Relaxed structures: P63mc BeO(11-20) on P3221 SiO2(10-11)

3 cells of BeO(11-20) on 2 of SiO2(10-11), with [1-100] along [1-210]; the film is strained by +4.7% and +4.4% in the plane and −1.5% along its normal. The learned potential PET-MAD placed the film on the substrate, for up to three pairs of terminations. DFT then relaxed up to 6 Å on each side of the interface, with the rest of the substrate held and the rest of the film rigid, and the same atoms of each slab alone.

The interface (72 Be, 144 O and 36 Si atoms), relaxed in r2SCAN+rVV10:
252
Lattice="4.874 0 0 0 13.6808 0 0 0 48" pbc="T T F"
O 3.217 0.142 6.873
O 0.78 6.982 6.873
O 3.18 5.485 7.02
O 0.743 12.325 7.02
Si 2.142 6.693 7.483
Si 4.579 13.533 7.483
O 1.702 3.316 7.605
O 4.139 10.157 7.605
Si 2.88 4.304 8.063
Si 0.443 11.144 8.063
O 0.51 1.047 8.218
O 2.947 7.887 8.218
Si 0.67 2.579 8.611
O 4.133 3.442 8.627
Si 3.107 9.419 8.611
O 1.696 10.282 8.627
O 1.983 5.482 9.062
O 4.42 12.323 9.062
O 1.455 2.608 10.06
O 3.892 9.449 10.06
O 3.413 0.697 10.431
O 0.976 7.538 10.431
Si 1.172 5.924 10.452
Si 3.609 12.764 10.452
O 4.59 5.261 10.653
O 2.153 12.101 10.653
Si 2.519 1.904 11.07
Si 0.082 8.745 11.07
O 3.544 3.045 11.649
O 2.13 5.372 11.628
O 1.107 9.886 11.649
O 4.567 12.213 11.628
Si 3.569 4.657 11.776
Si 1.132 11.497 11.776
O 1.675 1.264 12.286
O 4.112 8.105 12.286
O 4.112 5.041 13.244
O 1.675 11.881 13.244
Si 1.132 1.648 13.754
Si 3.569 8.488 13.754
O 4.529 1.033 13.949
O 1.107 3.26 13.881
O 2.092 7.874 13.949
O 3.544 10.1 13.881
Si 0.173 4.455 14.426
Si 2.61 11.295 14.426
O 2.092 1.036 14.902
O 4.529 7.876 14.902
O 1.107 5.65 14.971
O 3.544 12.49 14.971
Si 3.569 0.421 15.097
Si 1.132 7.262 15.097
O 4.112 3.869 15.607
O 1.675 10.709 15.607
O 4.112 0.805 16.566
O 1.675 7.645 16.566
Si 3.569 4.253 17.075
Si 1.132 11.093 17.075
O 3.544 5.864 17.202
O 1.107 12.705 17.202
O 2.092 3.638 17.27
O 4.529 10.478 17.27
Si 0.173 0.219 17.747
Si 2.61 7.059 17.747
O 4.529 3.641 18.224
O 2.092 10.481 18.224
O 1.107 1.414 18.292
O 3.544 8.255 18.292
Si 1.132 3.026 18.419
Si 3.569 9.866 18.419
O 1.675 6.474 18.929
O 4.112 13.314 18.929
O 1.675 3.41 19.887
O 4.112 10.25 19.887
Si 1.096 6.825 20.388
Si 3.583 13.663 20.411
O 3.51 1.596 20.532
O 4.499 6.166 20.501
O 1.047 8.433 20.573
O 2.139 12.971 20.607
Si 2.578 2.79 21.081
Si 0.111 9.637 21.097
O 2.069 6.211 21.524
O 4.581 13.104 21.552
O 3.5 3.983 21.656
Si 3.553 5.606 21.692
O 1.037 10.816 21.708
Si 1.157 12.438 21.779
O 1.646 2.144 22.247
O 3.955 9.017 22.188
O 4.198 6.082 23.088
O 1.751 12.888 23.218
Si 3.372 9.411 23.635
Si 1.032 2.539 23.681
O 1.005 4.14 23.747
O 3.518 11.017 23.745
O 4.451 1.821 23.877
O 1.889 8.78 23.889
Si 4.864 5.274 24.331
Si 2.513 12.111 24.434
O 4.245 8.629 24.768
O 1.951 1.902 24.905
O 0.98 6.493 25.033
Si 0.913 8.153 24.996
Si 3.475 1.353 25.072
O 3.732 4.569 25.196
O 3.393 13.366 25.19
O 1.548 11.279 25.334
O 4.096 1.903 26.503
Be 4.153 4.185 26.616
O 0.977 8.697 26.556
Be 0.848 11.034 26.636
Be 4.189 12.853 26.736
Be 0.765 1.367 26.827
O 0.802 4.459 26.801
Be 0.778 6.029 26.821
O 4.197 11.283 26.765
O 0.771 13.531 26.787
O 4.193 6.715 26.895
Be 4.243 8.229 26.9
O 1.674 2.08 27.925
Be 1.666 3.841 27.942
Be 3.332 10.693 27.937
Be 3.242 1.474 27.984
O 3.271 4.369 27.965
Be 3.3 6.092 28.024
O 1.736 6.644 28.012
Be 1.772 8.313 27.971
O 3.328 8.947 27.954
O 1.717 11.23 27.991
Be 1.672 12.941 27.985
O 3.253 13.496 27.985
Be 0.855 1.509 29.321
O 4.12 2.075 29.252
Be 4.119 3.811 29.284
O 0.852 4.358 29.34
Be 0.871 6.071 29.344
Be 4.145 8.353 29.341
O 0.877 8.916 29.259
Be 0.876 10.657 29.29
O 4.141 11.21 29.333
Be 4.112 12.915 29.32
O 0.844 13.492 29.343
O 4.143 6.643 29.38
Be 3.303 1.517 30.626
O 1.695 2.079 30.618
Be 1.68 3.803 30.632
O 3.29 4.35 30.628
O 1.704 6.646 30.646
Be 1.689 8.362 30.626
O 3.298 8.925 30.626
Be 3.312 10.65 30.629
O 1.7 11.198 30.633
Be 1.677 12.918 30.639
O 3.287 13.488 30.636
Be 3.31 6.074 30.654
Be 0.874 1.52 31.956
O 4.135 2.08 31.956
Be 4.121 3.799 31.956
O 0.854 4.361 31.956
Be 0.874 6.08 31.956
O 4.135 6.641 31.956
Be 4.121 8.36 31.956
O 0.854 8.921 31.956
Be 0.874 10.64 31.956
O 4.135 11.201 31.956
Be 4.121 12.92 31.956
O 0.854 13.481 31.956
Be 3.311 1.52 33.281
O 1.698 2.08 33.281
Be 1.684 3.799 33.281
O 3.291 4.361 33.28
Be 3.311 6.08 33.281
O 1.698 6.641 33.281
Be 1.684 8.36 33.281
O 3.291 8.921 33.28
Be 3.311 10.64 33.281
O 1.698 11.201 33.281
Be 1.684 12.92 33.281
O 3.291 13.481 33.28
Be 0.874 1.52 34.605
O 4.135 2.08 34.605
Be 4.121 3.799 34.605
O 0.854 4.361 34.605
Be 0.874 6.08 34.605
O 4.135 6.641 34.605
Be 4.121 8.36 34.605
O 0.854 8.921 34.605
Be 0.874 10.64 34.605
O 4.135 11.201 34.605
Be 4.121 12.92 34.605
O 0.854 13.481 34.605
Be 3.311 1.52 35.929
O 1.698 2.08 35.929
Be 1.684 3.799 35.929
O 3.291 4.361 35.929
Be 3.311 6.08 35.929
O 1.698 6.641 35.929
Be 1.684 8.36 35.929
O 3.291 8.921 35.929
Be 3.311 10.64 35.929
O 1.698 11.201 35.929
Be 1.684 12.92 35.929
O 3.291 13.481 35.929
Be 0.874 1.52 37.253
O 4.135 2.08 37.253
Be 4.121 3.799 37.253
O 0.854 4.361 37.253
Be 0.874 6.08 37.253
O 4.135 6.641 37.253
Be 4.121 8.36 37.253
O 0.854 8.921 37.253
Be 0.874 10.64 37.253
O 4.135 11.201 37.253
Be 4.121 12.92 37.253
O 0.854 13.481 37.253
Be 3.309 1.516 38.55
Be 1.685 3.798 38.547
Be 3.309 6.077 38.55
Be 1.685 8.358 38.547
Be 3.309 10.637 38.55
Be 1.685 12.918 38.547
O 1.698 2.081 38.561
O 3.296 4.359 38.563
O 1.698 6.641 38.561
O 3.296 8.92 38.563
O 1.698 11.201 38.561
O 3.296 13.48 38.563
O 4.144 2.081 39.932
O 0.851 4.362 39.93
O 4.144 6.641 39.932
O 0.851 8.922 39.93
O 4.144 11.201 39.932
O 0.851 13.482 39.93
Be 0.858 1.525 39.953
Be 4.136 3.806 39.953
Be 0.858 6.086 39.953
Be 4.136 8.366 39.953
Be 0.858 10.646 39.953
Be 4.136 12.926 39.953
Be 3.112 1.394 40.973
Be 1.881 3.675 40.972
Be 3.112 5.954 40.973
Be 1.881 8.235 40.972
Be 3.112 10.514 40.973
Be 1.881 12.795 40.972
O 1.767 2.146 41.141
O 3.225 4.427 41.14
O 1.767 6.706 41.141
O 3.225 8.987 41.14
O 1.767 11.266 41.141
O 3.225 13.547 41.14

The strained slab of P63mc BeO(11-20) alone (72 Be and 72 O atoms), relaxed in r2SCAN+rVV10:
144
Lattice="4.874 0 0 0 13.6808 0 0 0 28" pbc="T T F"
O 4.206 2.146 6.798
O 0.786 4.426 6.798
O 4.206 6.706 6.798
O 0.786 8.986 6.797
O 4.206 11.266 6.798
O 0.786 13.546 6.798
Be 0.675 1.393 6.96
Be 4.317 3.673 6.96
Be 0.674 5.954 6.96
Be 4.317 8.233 6.96
Be 0.674 10.514 6.96
Be 4.317 12.794 6.96
Be 3.294 1.529 7.979
O 1.704 2.083 8.005
Be 1.698 3.81 7.979
O 3.288 4.362 8.005
Be 3.294 6.089 7.979
O 1.704 6.643 8.005
Be 1.697 8.37 7.979
O 3.288 8.922 8.005
Be 3.294 10.65 7.979
O 1.704 11.203 8.005
Be 1.698 12.93 7.979
O 3.288 13.483 8.005
Be 0.873 1.521 9.389
O 4.135 2.081 9.379
Be 4.119 3.801 9.389
O 0.857 4.362 9.379
Be 0.872 6.081 9.389
O 4.134 6.642 9.379
Be 4.119 8.361 9.389
O 0.857 8.922 9.379
Be 0.873 10.641 9.389
O 4.135 11.202 9.378
Be 4.119 12.921 9.389
O 0.857 13.482 9.379
Be 3.312 1.522 10.687
O 1.703 2.082 10.689
Be 1.681 3.803 10.687
O 3.289 4.363 10.69
Be 3.312 6.083 10.687
O 1.703 6.643 10.689
Be 1.681 8.363 10.687
O 3.289 8.923 10.69
Be 3.312 10.643 10.687
O 1.703 11.203 10.689
Be 1.681 12.923 10.687
O 3.29 13.483 10.69
Be 0.874 1.52 12.013
O 4.136 2.081 12.013
Be 4.121 3.8 12.013
O 0.855 4.362 12.013
Be 0.874 6.081 12.013
O 4.136 6.642 12.013
Be 4.121 8.361 12.013
O 0.855 8.922 12.013
Be 0.874 10.641 12.013
O 4.136 11.202 12.013
Be 4.121 12.921 12.013
O 0.855 13.482 12.013
Be 3.311 1.52 13.338
O 1.699 2.081 13.337
Be 1.684 3.8 13.337
O 3.292 4.362 13.337
Be 3.311 6.081 13.338
O 1.699 6.642 13.337
Be 1.684 8.361 13.337
O 3.292 8.922 13.337
Be 3.311 10.641 13.338
O 1.699 11.202 13.337
Be 1.684 12.921 13.337
O 3.292 13.482 13.337
Be 0.874 1.52 14.662
O 4.136 2.081 14.662
Be 4.121 3.8 14.662
O 0.855 4.362 14.662
Be 0.874 6.081 14.662
O 4.136 6.642 14.662
Be 4.121 8.361 14.662
O 0.855 8.922 14.662
Be 0.874 10.641 14.662
O 4.136 11.202 14.662
Be 4.121 12.921 14.662
O 0.855 13.482 14.662
Be 3.311 1.52 15.986
O 1.699 2.081 15.986
Be 1.684 3.8 15.986
O 3.292 4.362 15.986
Be 3.311 6.081 15.986
O 1.699 6.642 15.986
Be 1.684 8.361 15.986
O 3.292 8.922 15.986
Be 3.311 10.641 15.986
O 1.699 11.202 15.986
Be 1.684 12.921 15.986
O 3.292 13.482 15.986
Be 0.874 1.52 17.31
O 4.136 2.081 17.31
Be 4.121 3.8 17.31
O 0.855 4.362 17.31
Be 0.874 6.081 17.31
O 4.136 6.642 17.31
Be 4.121 8.361 17.31
O 0.855 8.922 17.31
Be 0.874 10.641 17.31
O 4.136 11.202 17.31
Be 4.121 12.921 17.31
O 0.855 13.482 17.31
Be 3.31 1.517 18.607
O 1.698 2.082 18.618
Be 1.685 3.798 18.604
O 3.297 4.36 18.62
Be 3.31 6.078 18.607
O 1.698 6.642 18.618
Be 1.685 8.359 18.604
O 3.297 8.921 18.62
Be 3.31 10.638 18.607
O 1.698 11.202 18.618
Be 1.685 12.919 18.604
O 3.297 13.481 18.62
Be 0.859 1.526 20.009
O 4.144 2.082 19.988
Be 4.137 3.807 20.01
O 0.852 4.362 19.987
Be 0.859 6.087 20.009
O 4.144 6.642 19.988
Be 4.137 8.367 20.01
O 0.852 8.923 19.987
Be 0.859 10.647 20.009
O 4.144 11.202 19.988
Be 4.137 12.927 20.01
O 0.852 13.483 19.987
Be 3.113 1.395 21.03
Be 1.882 3.675 21.029
Be 3.113 5.955 21.03
Be 1.882 8.236 21.029
Be 3.113 10.515 21.03
Be 1.882 12.796 21.029
O 1.767 2.147 21.198
O 3.226 4.428 21.197
O 1.767 6.707 21.198
O 3.226 8.988 21.197
O 1.767 11.267 21.198
O 3.226 13.548 21.197
